Relaxed surfaces of GdBiFe2O6 (Pmc21)

Miller indices refer to the conventional cell with roughly a = 7.8 Å, b = 5.4 Å, c = 5.6 Å. A slab's termination, or an adsorbate's site, needn't be the most stable one. Unless it was free, the lattice is the bulk crystal's, which may come from another functional.

A (100) slab (4 Bi, 8 Fe, 4 Gd and 24 O atoms, net moment 0.1 μB), relaxed in r2SCAN with the first 14 atoms held:
40
Lattice="5.383 0 0 0 5.6306 0 0 0 29.2387" pbc="T T F"
O 2.427 1.679 13.045
O 2.956 4.495 13.045
Fe 1.349 0.039 13.459
Fe 4.034 2.854 13.459
O 5.053 1.096 13.814
O 0.33 3.911 13.814
O 1.86 0.161 15.425
Bi 1.294 2.587 15.427
O 3.523 2.977 15.425
Bi 4.089 5.402 15.427
O 5.053 1.096 17.036
O 0.33 3.912 17.036
Fe 1.349 0.037 17.392
Fe 4.034 2.853 17.392
O 1.908 0.236 7.723
O 3.474 3.052 7.723
Bi 1.43 2.426 7.874
Bi 3.953 5.241 7.874
O 5.003 1.058 9.262
O 0.379 3.873 9.262
Fe 4.085 2.803 9.659
Fe 1.297 5.618 9.659
O 2.25 1.856 9.892
O 3.132 4.672 9.892
O 4.561 2.63 11.528
O 0.822 5.445 11.528
Gd 3.987 0.37 11.635
Gd 1.396 3.185 11.635
O 2.403 1.717 17.738
O 2.981 4.533 17.736
O 4.584 2.668 19.227
O 0.793 5.478 19.223
Gd 3.88 0.37 19.396
Gd 1.501 3.186 19.393
O 2.37 1.497 20.747
O 2.993 4.318 20.744
Fe 1.09 0.205 21.114
Fe 4.295 3.032 21.119
O 5.015 1.265 21.402
O 0.371 4.097 21.412

A (100) slab (4 Bi, 8 Fe, 4 Gd and 24 O atoms, net moment 0.6 μB), relaxed in r2SCAN with the first 14 atoms held:
40
Lattice="5.383 0 0 0 5.6306 0 0 0 29.2387" pbc="T T F"
O 2.427 1.679 13.045
O 2.956 4.495 13.045
Fe 1.349 0.039 13.459
Fe 4.034 2.854 13.459
O 5.053 1.096 13.814
O 0.33 3.911 13.814
O 1.86 0.161 15.425
Bi 1.294 2.587 15.427
O 3.523 2.977 15.425
Bi 4.089 5.402 15.427
O 5.053 1.096 17.036
O 0.33 3.912 17.036
Fe 1.349 0.037 17.392
Fe 4.034 2.853 17.392
O 1.912 0.226 7.723
O 3.471 3.041 7.723
Bi 1.429 2.412 7.875
Bi 3.954 5.228 7.875
O 5.002 1.047 9.263
O 0.381 3.862 9.263
Fe 4.085 2.793 9.658
Fe 1.299 5.608 9.658
O 2.253 1.85 9.897
O 3.131 4.665 9.897
O 4.564 2.629 11.533
O 0.819 5.444 11.533
Gd 3.987 0.371 11.626
Gd 1.396 3.186 11.626
O 2.979 4.529 17.74
O 2.407 1.713 17.753
O 4.566 2.687 19.246
O 0.791 5.469 19.215
Gd 3.892 0.363 19.394
Gd 1.493 3.18 19.388
O 2.934 4.372 20.74
O 2.369 1.489 20.757
Fe 1.133 0.166 21.106
Fe 4.276 3.04 21.131
O 5.086 1.238 21.387
O 0.349 4.139 21.43
